Relaxed surfaces of TmCuZn2O4 (P-3m1)

Miller indices refer to the conventional cell with roughly a = 3.4 Å, c = 10.8 Å. A slab's termination, or an adsorbate's site, needn't be the most stable one. Unless it was free, the lattice is the bulk crystal's, which may come from another functional.

A (10-10) slab (4 Cu, 16 O, 4 Tm and 8 Zn atoms), relaxed in r2SCAN:
32
Lattice="3.3471 0 0 0 10.7716 0 0 0 25.9286" pbc="T T F"
O 0 9.762 7.673
Zn 0 7.961 8.103
Tm 1.674 0.026 8.583
O 1.674 7.224 8.695
O 1.674 3.588 8.793
Cu 1.674 5.377 8.787
O 0 1.102 9.543
Zn 0 3.103 9.568
O 1.674 9.737 10.463
Zn 1.674 7.773 10.671
Tm 0 0.075 11.494
Cu 0 5.391 11.539
O 0 7.242 11.526
O 0 3.555 11.581
Zn 1.674 3.046 12.449
O 1.674 1.074 12.513
O 0 9.698 13.415
Zn 0 7.725 13.48
O 1.674 7.217 14.348
O 1.674 3.53 14.403
Cu 1.674 5.381 14.39
Tm 1.674 10.696 14.435
Zn 0 2.999 15.258
O 0 1.035 15.465
Zn 1.674 7.669 16.36
O 1.674 9.67 16.386
Cu 0 5.394 17.141
O 0 7.184 17.136
O 0 3.548 17.233
Tm 0 10.746 17.346
Zn 1.674 2.81 17.825
O 1.674 1.009 18.256

A (11-20) slab (7 Cu, 28 O, 7 Tm and 14 Zn atoms), relaxed in r2SCAN:
56
Lattice="5.7974 0 0 0 10.7716 0 0 0 25.3414" pbc="T T F"
O 1.827 1.101 7.65
O 3.971 9.67 7.65
Tm 0 0 7.693
O 5.738 3.588 7.739
O 0.06 7.183 7.739
Cu 0 5.386 7.811
Zn 1.656 2.922 8.036
Zn 4.141 7.849 8.036
Tm 2.899 0 9.18
O 4.859 1.072 9.237
O 0.938 9.7 9.237
Zn 4.785 3.072 9.328
Zn 1.012 7.699 9.328
O 2.872 3.551 9.409
Cu 2.899 5.386 9.428
O 2.925 7.221 9.409
Tm 0 0 10.988
O 1.938 1.06 10.965
O 5.768 3.542 11.02
Cu 0 5.386 11.01
O 0.03 7.23 11.02
O 3.859 9.712 10.965
Zn 1.882 3.006 11.057
Zn 3.915 7.765 11.057
Tm 2.899 0 12.671
O 4.842 1.073 12.671
Zn 4.802 3.035 12.671
O 2.883 3.55 12.671
Cu 2.899 5.386 12.671
O 2.915 7.222 12.671
Zn 0.995 7.736 12.671
O 0.955 9.698 12.671
Zn 1.882 3.006 14.284
O 5.768 3.542 14.321
Cu 0 5.386 14.331
O 0.03 7.23 14.321
Zn 3.915 7.765 14.284
Tm 0 0 14.353
O 1.938 1.06 14.376
O 3.859 9.712 14.376
O 2.872 3.551 15.933
Cu 2.899 5.386 15.913
O 2.925 7.221 15.933
Zn 4.785 3.072 16.013
Zn 1.012 7.699 16.013
O 4.859 1.072 16.104
O 0.938 9.7 16.104
Tm 2.899 0 16.162
Zn 1.656 2.922 17.305
Zn 4.141 7.849 17.305
Cu 0 5.386 17.53
Tm 0 0 17.649
O 5.738 3.588 17.603
O 0.06 7.183 17.603
O 1.827 1.101 17.692
O 3.971 9.67 17.692

A (11-21) slab (14 Cu, 56 O, 14 Tm and 28 Zn atoms), relaxed in r2SCAN:
112
Lattice="11.2796 0 0 -2.9797 11.2054 0 0 0 26.8761" pbc="T T F"
O 0.514 2.892 7.614
Tm 1.216 0.816 7.734
O -1.379 9.894 7.834
Zn 1.536 4.351 8.196
O 1.824 6.156 8.295
O 3.195 0.965 8.388
Zn 0.319 10.193 8.598
Cu 4.942 1.387 8.696
Cu 3.501 6.713 8.683
O 6.68 1.771 8.864
O 5.173 7.35 8.883
O 8.734 4.212 9.141
O 7.192 9.909 9.109
Zn 6.996 3.575 9.239
Tm 8.886 8.503 9.203
Zn 5.508 9.134 9.225
Tm 10.316 2.828 9.289
O -1.005 6.932 9.519
O 0.598 1.137 9.659
Zn 0.873 7.101 9.692
O 2.378 3.652 9.927
O 0.98 9.15 9.995
Zn 2.462 1.761 10.183
Cu 4.117 4.158 10.201
Cu 2.703 9.657 10.294
Zn 7.376 0.928 10.457
O 5.881 4.564 10.479
Zn 5.889 6.548 10.49
O 4.441 10.162 10.522
O 9.251 1.519 10.677
O 7.737 7.153 10.679
Tm 9.256 5.561 10.781
Tm 7.668 11.038 10.899
O -0.45 3.915 11.014
O -1.979 9.507 11.058
Zn 1.393 4.455 11.449
O 1.413 6.404 11.525
Zn -0.134 9.902 11.514
O 2.951 0.678 11.683
Cu 3.172 6.843 11.805
Cu 4.703 1.186 11.895
O 6.45 1.714 12.065
O 4.929 7.287 12.117
Zn 6.428 3.704 12.192
Zn 4.882 9.252 12.25
O 8.276 4.236 12.441
O 6.742 9.799 12.496
Tm 9.765 2.627 12.578
Tm 8.251 8.18 12.6
O -1.482 6.619 12.735
O -0.015 0.985 12.759
Zn 0.376 7.106 13.043
Zn 1.815 1.486 13.126
O 1.894 3.473 13.102
O 0.434 9.09 13.19
Cu 3.641 3.956 13.395
Cu 2.176 9.589 13.481
O 5.383 4.455 13.686
Zn 6.981 0.853 13.75
Zn 5.441 6.439 13.833
O 3.923 10.072 13.774
O 8.812 1.354 14.117
O 7.299 6.926 14.141
Tm 8.845 5.365 14.276
Tm 7.331 10.918 14.298
O -0.925 3.746 14.38
O -2.459 9.308 14.435
Zn 0.935 4.292 14.626
Zn -0.612 9.84 14.684
O 2.347 0.625 14.811
O 0.888 6.257 14.759
Cu 4.093 1.153 14.981
Cu 2.644 6.702 15.071
O 5.846 1.661 15.193
Zn 5.951 3.643 15.362
O 4.404 7.141 15.351
Zn 4.424 9.089 15.427
O 7.796 4.038 15.818
O 6.267 9.629 15.862
Tm 9.429 2.507 15.977
Tm 7.84 7.984 16.095
O 10.825 0.82 16.199
O 9.36 6.391 16.197
Zn 1.42 1.411 16.419
O 1.376 3.382 16.354
Zn -0.072 6.997 16.386
O -0.064 8.981 16.397
Cu 3.114 3.887 16.582
Zn 6.334 0.578 16.693
Cu 1.7 9.387 16.675
O 4.837 4.395 16.881
O 3.439 9.892 16.949
O 8.199 1.202 17.217
Zn 4.943 6.444 17.184
O 6.822 6.612 17.357
Zn -1.179 9.969 17.637
Tm 6.781 10.716 17.587
Zn 0.309 4.411 17.651
Tm 8.211 5.041 17.673
O 8.363 9.333 17.735
O 9.904 3.635 17.767
O 2.117 0.569 18.012
O 0.644 6.195 17.993
Cu 3.855 0.952 18.18
Cu 2.316 6.832 18.193
Zn 5.498 3.352 18.278
O 5.601 1.374 18.488
O 3.993 7.389 18.581
Zn 4.281 9.194 18.68
O 7.195 3.65 19.042
Tm 7.581 1.523 19.142
O 5.303 10.652 19.262

A (10-13) slab (10 Cu, 40 O, 10 Tm and 20 Zn atoms), relaxed in r2SCAN:
80
Lattice="6.6943 0 0 1.6736 13.8437 0 0 0 26.5771" pbc="T T F"
Zn 1.231 0.575 8.307
Zn 4.53 0.634 8.305
O 2.885 1.51 8.306
Cu 6.687 3.453 8.287
O 3.159 12.565 8.307
O 6.272 1.585 8.371
O 6.537 12.634 8.351
O 6.799 5.271 8.691
O 3.457 5.3 8.786
Zn 1.82 6.221 8.795
Zn 5.099 6.233 8.779
Tm 1.508 11.622 9.276
Tm 4.858 11.653 9.276
O 1.643 7.921 9.536
O 5.022 7.936 9.531
Cu 2.358 2.562 9.692
Cu 5.612 2.287 10.031
O 3.211 10.542 10.272
O 6.543 10.549 10.266
Zn 6.812 4.736 10.723
Zn 3.497 4.772 10.683
Tm 3.33 8.392 10.822
Tm 6.678 8.41 10.833
O 1.801 3.741 11.008
O 5.13 3.725 11.113
O 4.879 12.78 11.111
O 8.238 12.781 11.1
O 6.699 6.306 11.827
Zn 3.205 11.894 11.771
Zn 6.559 11.913 11.766
O 3.351 6.315 11.853
Cu 3.325 0.542 11.972
Cu 6.627 0.553 11.952
O 1.662 8.624 12.387
O 5.003 8.607 12.356
Zn 1.748 3.113 12.865
Zn 5.081 3.099 12.954
O 3.408 2.004 13.074
O 6.767 2.007 13.06
Tm 1.674 6.56 13.289
Tm 5.021 6.56 13.289
O 3.274 11.114 13.517
O 6.634 11.116 13.504
Zn 4.961 10.022 13.623
Zn 1.599 10.008 13.712
O 1.685 4.496 14.191
O 5.038 4.514 14.221
Cu 3.414 12.568 14.625
Cu 6.716 12.579 14.605
O 3.343 6.815 14.75
O 6.69 6.805 14.725
Zn 3.482 1.208 14.811
Zn 6.836 1.227 14.806
O 1.803 0.339 15.477
O 5.162 0.34 15.467
O 4.912 9.396 15.465
O 1.546 9.38 15.569
Tm 3.363 4.711 15.744
Tm 6.711 4.729 15.755
Zn 6.544 8.348 15.894
Zn 3.229 8.384 15.854
O 3.498 2.571 16.311
O 6.83 2.579 16.305
Cu 4.429 10.833 16.546
Cu 7.683 10.558 16.885
O 1.704 5.199 17.041
O 5.02 5.185 17.046
Tm 1.839 1.499 17.301
Tm 5.183 1.468 17.301
Zn 1.527 6.9 17.782
Zn 4.942 6.887 17.799
O 6.585 7.82 17.791
O 3.242 7.85 17.887
O 3.505 0.487 18.226
O 3.77 11.535 18.206
O 0.188 0.555 18.27
Cu 3.354 9.668 18.291
O 7.156 11.611 18.271
Zn 2.116 12.546 18.27
Zn 5.511 12.486 18.272
